Relaxed structures: P-3m1 MgBr2(0001) on P-3m1 ZrSe2(0001)

1 cell of MgBr2(0001) on 1 of ZrSe2(0001), with [2-1-10] along [11-20]; the film is strained by −0.7% and −0.7% in the plane and +0.9% along its normal. The learned potential PET-MAD placed the film on the substrate, for up to three pairs of terminations. DFT then relaxed up to 6 Å on each side of the interface, with the rest of the substrate held and the rest of the film rigid, and the same atoms of each slab alone.

The interface (6 Br, 3 Mg, 8 Se and 4 Zr atoms), relaxed in r2SCAN+rVV10:
21
Lattice="3.7959 0 0 -1.898 3.2873 0 0 0 53.76" pbc="T T F"
Se 1.899 1.095 6.656
Zr 1.893 3.279 8.219
Se -0.002 2.193 9.776
Se 1.898 1.096 12.795
Zr 0 0 14.362
Se 0 2.192 15.93
Se 1.898 1.096 18.987
Zr 0 0 20.555
Se 0 2.192 22.122
Se 1.907 1.093 25.133
Zr 1.902 3.275 26.695
Se 0.008 2.191 28.253
Br 1.906 1.071 31.476
Mg 0.006 2.17 32.98
Br 1.905 3.262 34.488
Br 0.012 2.172 37.758
Mg -1.885 3.268 39.266
Br 1.911 1.076 40.773
Br 0.01 2.168 44.081
Mg 1.905 3.264 45.589
Br 1.909 1.073 47.104

The strained slab of P-3m1 MgBr2(0001) alone (6 Br and 3 Mg atoms), relaxed in r2SCAN+rVV10:
9
Lattice="3.7959 0 0 -1.898 3.2873 0 0 0 28.8" pbc="T T F"
Br 1.908 1.075 6.569
Mg 0.006 2.175 8.082
Br 1.908 3.267 9.588
Br 0.012 2.172 12.885
Mg -1.885 3.268 14.393
Br 1.911 1.076 15.901
Br 0.01 2.168 19.209
Mg 1.905 3.264 20.717
Br 1.909 1.073 22.232
